Relaxed point defects in YScO3 (Ibca)

Each is one defect in a periodic cell, named by the atoms that it adds and removes. Nearby atoms may have rearranged, and its site needn't be the most stable one. Unless it was free, the lattice is the bulk crystal's, which may come from another functional.

One O vacancy (O47Sc16Y16, charge -4, atomic moments summing to 1.1 μB), loosely relaxed in HSE06:
79
Lattice="-10.1873 0 0 0 -10.2126 0 0 0 10.2933" pbc="T T T"
Y -7.495 -4.849 0.122
Y -0.064 -7.773 0.306
Y -5.075 -2.556 0.39
O -8.661 -6.398 1.179
O -3.509 -3.912 1.242
O -6.681 -1.22 1.194
O -1.607 -9.026 1.316
O -6.244 -8.731 1.283
O -3.793 -6.838 1.267
O -9.057 -3.6 1.287
O -1.241 -1.688 1.276
O -1.169 -6.241 1.654
O -3.926 -1.11 1.674
O -6.307 -3.821 1.802
Sc -4.844 -5.25 2.359
Sc -7.512 -7.526 2.502
Sc -9.827 -5.134 2.544
Sc -7.68 -2.496 2.547
Sc -0.359 -0.077 2.512
Sc -5.477 -10.203 2.573
Sc -2.499 -7.679 2.598
Sc -2.602 -2.577 2.588
O -3.907 -9.132 3.521
O -1.186 -4.043 3.507
O -9.03 -1.104 3.523
O -6.262 -6.183 3.575
O -6.646 -8.926 3.95
O -1.12 -8.694 3.895
O -9.064 -6.563 3.854
O -3.484 -6.381 3.929
O -8.586 -3.824 3.943
O -3.955 -3.496 3.919
O -6.235 -1.484 3.871
O -1.622 -1.291 3.948
Y -5.06 -7.655 4.807
Y -0.013 -2.566 4.788
Y -2.54 -9.904 5.137
Y -7.637 -5.402 5.145
Y -2.589 -4.791 5.131
Y -7.677 -0.29 5.136
Y -10.186 -7.643 5.466
Y -5.102 -2.529 5.515
O -8.611 -8.938 6.338
O -3.966 -8.711 6.446
O -6.182 -6.611 6.401
O -1.604 -6.369 6.358
O -6.692 -3.84 6.362
O -1.147 -3.587 6.425
O -9.073 -1.55 6.4
O -3.493 -1.253 6.374
O -1.18 -9.117 6.736
O -9.013 -6.182 6.753
O -3.929 -3.998 6.814
O -6.286 -1.069 6.788
Sc -4.73 -10.18 7.749
Sc -7.621 -7.652 7.688
Sc -5.483 -5.089 7.746
Sc -0.374 -5.092 7.725
Sc -7.685 -2.558 7.711
Sc -2.547 -2.571 7.738
Sc -9.882 -10.112 7.813
Sc -2.477 -7.748 7.814
O -6.282 -9.049 8.591
O -3.907 -6.24 8.621
O -9.022 -3.967 8.592
O -1.192 -1.206 8.558
O -6.783 -6.295 8.929
O -8.963 -8.567 8.975
O -1.096 -6.578 9.009
O -6.248 -3.509 9.021
O -3.959 -1.546 9.018
O -8.555 -1.222 8.998
O -3.583 -8.989 9.111
O -1.612 -3.859 9.099
Y -5.196 -7.527 9.984
Y -10.135 -2.517 9.951
Y -2.46 -0.291 10.228
Y -7.644 -9.924 10.262
Y -2.562 -5.453 10.29
